Relaxed surfaces of PbTb5Te5 (C2/m)

Miller indices refer to the conventional cell with roughly a = 13.9 Å, b = 6.2 Å, c = 8.8 Å, beta = 108.3°. A slab's termination, or an adsorbate's site, needn't be the most stable one. Unless it was free, the lattice is the bulk crystal's, which may come from another functional.

A (010) slab (4 Pb, 20 Tb and 20 Te atoms), relaxed in r2SCAN+rVV10:
44
Lattice="8.6846 0 0 4.3294 13.0436 0 0 0 24.6284" pbc="T T F"
Te 4.342 0 7.322
Pb 0 0 7.52
Te 4.315 4.302 7.567
Te 8.708 4.312 7.577
Te 4.306 8.732 7.577
Te 8.699 8.742 7.567
Tb 2.158 2.113 7.877
Tb 6.534 2.134 7.853
Tb 2.165 6.522 7.88
Tb 6.48 10.909 7.853
Tb 10.856 10.93 7.877
Tb 0 0 10.729
Tb 4.35 4.399 10.702
Tb 8.67 4.392 10.696
Te 6.507 6.522 10.709
Tb 8.664 8.644 10.702
Tb 4.344 8.651 10.696
Te 2.212 2.151 10.845
Te 6.463 2.151 10.816
Pb 2.165 6.522 10.84
Te 6.551 10.893 10.816
Te 10.802 10.892 10.845
Pb 0 0 13.788
Te 4.386 4.371 13.812
Te 8.638 4.371 13.783
Te 4.376 8.673 13.783
Te 8.628 8.673 13.812
Te 4.342 0 13.92
Tb 2.18 2.13 13.932
Tb 6.5 2.122 13.927
Tb 2.165 6.522 13.899
Tb 6.514 10.921 13.927
Tb 10.834 10.914 13.932
Tb 0 0 16.748
Tb 4.316 4.388 16.775
Tb 8.691 4.408 16.751
Tb 4.323 8.635 16.751
Tb 8.698 8.656 16.775
Te 2.142 2.21 17.052
Te 6.535 2.22 17.061
Pb 2.165 6.522 17.108
Te 6.479 10.824 17.061
Te 10.872 10.834 17.052
Te 6.507 6.522 17.307

A (20-1) slab (2 Pb, 10 Tb and 10 Te atoms), relaxed in r2SCAN+rVV10 with the first 11 atoms held:
22
Lattice="6.1656 0 0 3.0828 9.2218 0 0 0 24.6609" pbc="T T F"
Tb 3.083 3.113 10.776
Te 6.166 3.104 10.816
Te 3.083 6.152 10.802
Tb 3.083 9.19 10.829
Te 6.166 9.199 10.789
Te 6.166 6.132 13.832
Tb 3.083 6.179 13.843
Pb 0 0 13.873
Tb 3.083 0 13.873
Tb 6.166 3.043 13.904
Te 3.083 3.09 13.915
Te 6.166 6.209 7.294
Te 6.166 0.017 7.609
Pb 3.083 3.083 7.576
Tb 6.166 3.151 7.837
Tb 3.083 0.045 7.857
Tb 3.083 6.114 7.874
Tb 6.166 0.085 16.81
Tb 6.166 6.058 16.804
Te 6.166 3.097 16.967
Te 3.083 6.206 17.005
Te 6.166 9.123 17.058

A (001) slab (4 Pb, 20 Tb and 20 Te atoms), relaxed in r2SCAN+rVV10:
44
Lattice="7.5315 0 0 -2.4841 11.2508 0 0 0 31.8648" pbc="T T F"
Te -1.286 10.701 7.623
Te -0.035 3.465 8.951
Te 2.519 8.915 8.958
Tb 6.455 0.465 9.079
Tb 1.148 6.244 9.339
Tb -0.034 10.177 10.198
Te 3.826 1.715 10.328
Te -1.322 7.305 10.45
Tb 5.167 4.421 10.701
Tb 1.292 2.797 11.77
Pb 2.578 5.597 11.816
Tb 3.721 8.467 11.813
Pb -2.462 11.24 11.809
Te 1.217 9.587 13.147
Tb 5.057 1.083 13.191
Tb 0.086 6.737 13.256
Te 6.375 3.892 13.381
Te 2.495 2.257 14.547
Tb 3.77 5.068 14.601
Te 5.022 7.881 14.572
Tb -1.268 10.699 14.56
Te 6.247 0.524 15.918
Te 1.312 6.221 15.947
Tb 3.789 1.678 17.264
Te 5.064 4.488 17.318
Tb -1.189 7.297 17.304
Te 0.052 10.115 17.293
Te 1.184 2.853 18.484
Tb 7.474 0.008 18.609
Tb 2.502 5.662 18.674
Te 3.858 8.409 18.718
Pb 4.981 1.148 20.049
Tb 6.267 3.948 20.095
Pb 0.005 6.756 20.056
Tb 1.354 9.529 20.052
Tb 2.392 2.325 21.164
Te -1.135 10.691 21.414
Te 3.733 5.03 21.537
Tb 5.109 7.819 21.667
Tb 6.411 0.501 22.526
Tb 1.104 6.281 22.785
Te 0.063 3.28 22.914
Te 2.556 9.081 22.907
Te -1.17 7.295 24.242
